Relaxed surfaces of CsTh4Si7Al3 (P-6m2)

Miller indices refer to the conventional cell with roughly a = 4.2 Å, c = 22.3 Å. A slab's termination, or an adsorbate's site, needn't be the most stable one. Unless it was free, the lattice is the bulk crystal's, which may come from another functional.

A (0001) slab with Cs beyond the crystal's formula (3 Al, 2 Cs, 7 Si and 4 Th atoms), relaxed in r2SCAN:
16
Lattice="4.1551 0 0 -2.0775 3.5984 0 0 0 39.6409" pbc="T T F"
Cs 0 0 8.515
Si 0 2.399 11.062
Si 2.078 1.199 11.37
Th 0 0 13.412
Si 2.078 1.199 15.544
Al 0 2.399 15.51
Th 0 0 17.672
Al 2.078 1.199 19.82
Si 0 2.399 19.82
Th 0 0 21.969
Si 2.078 1.199 24.097
Al 0 2.399 24.131
Th 0 0 26.229
Si 2.078 1.199 28.27
Si 0 2.399 28.579
Cs 0 0 31.126

A (0001) slab with Al3Cs2Si3Th2 beyond the crystal's formula (6 Al, 3 Cs, 10 Si and 6 Th atoms), relaxed in r2SCAN:
25
Lattice="4.1551 0 0 -2.0775 3.5984 0 0 0 52.4198" pbc="T T F"
Cs 0 0 7.129
Al 0 2.399 9.852
Si 2.078 1.199 10.35
Th 0 0 12.388
Si 0 2.399 14.423
Al 2.078 1.199 14.522
Th 0 0 16.616
Si 2.078 1.199 18.724
Al 0 2.399 18.79
Th 0 0 20.856
Si 2.078 1.199 22.844
Si 0 2.399 23.435
Cs 0 0 26.21
Si 0 2.399 28.985
Si 2.078 1.199 29.576
Th 0 0 31.564
Al 0 2.399 33.63
Si 2.078 1.199 33.695
Th 0 0 35.803
Al 2.078 1.199 37.898
Si 0 2.399 37.997
Th 0 0 40.032
Si 2.078 1.199 42.069
Al 0 2.399 42.567
Cs 0 0 45.291

A (0001) slab with Al2 beyond the crystal's formula (8 Al, 2 Cs, 14 Si and 8 Th atoms), relaxed in r2SCAN:
32
Lattice="4.1551 0 0 0 7.1968 0 0 0 39.6409" pbc="T T F"
Cs 2.078 3.527 8.49
Al 0 0.105 9.871
Si 2.078 6.032 11.113
Si 0 2.411 11.207
Si 0 4.784 11.295
Si 2.078 1.208 11.421
Th 2.078 3.599 13.376
Th 0 7.182 13.381
Si 2.078 1.195 15.54
Al 0 2.392 15.505
Si 0 4.789 15.527
Al 2.078 5.989 15.506
Th 2.078 3.592 17.673
Th 0 7.188 17.677
Al 2.078 1.192 19.82
Si 0 2.39 19.82
Al 0 4.789 19.82
Si 2.078 5.989 19.82
Th 2.078 3.592 21.968
Th 0 7.188 21.964
Si 2.078 1.195 24.101
Al 0 2.392 24.136
Si 0 4.789 24.114
Al 2.078 5.989 24.135
Th 2.078 3.599 26.265
Th 0 7.182 26.26
Si 2.078 1.208 28.22
Si 0 4.784 28.345
Si 0 2.411 28.434
Si 2.078 6.032 28.528
Al 0 0.105 29.77
Cs 2.078 3.527 31.151

A (0001) slab (6 Al, 2 Cs, 14 Si and 8 Th atoms), relaxed in r2SCAN:
30
Lattice="4.1551 0 0 0 7.1968 0 0 0 39.6409" pbc="T T F"
Cs 0 0.112 8.405
Si 0 4.76 10.798
Si 2.078 1.208 10.97
Si 0 2.406 11.444
Si 2.078 5.976 11.421
Th 2.078 3.586 13.429
Th 0 7.193 13.417
Si 0 4.791 15.447
Si 2.078 1.192 15.456
Al 0 2.391 15.582
Al 2.078 5.992 15.571
Th 2.078 3.594 17.663
Th 0 7.19 17.667
Al 2.078 1.194 19.82
Si 0 2.393 19.821
Al 0 4.792 19.821
Si 2.078 5.991 19.82
Th 2.078 3.591 21.974
Th 0 7.192 21.978
Al 0 2.393 24.069
Al 2.078 5.989 24.059
Si 2.078 1.192 24.193
Si 0 4.79 24.185
Th 2.078 3.595 26.224
Th 0 7.184 26.212
Si 0 2.377 28.22
Si 2.078 6.005 28.197
Si 0 4.806 28.67
Si 2.078 1.162 28.843
Cs 2.078 3.71 31.236
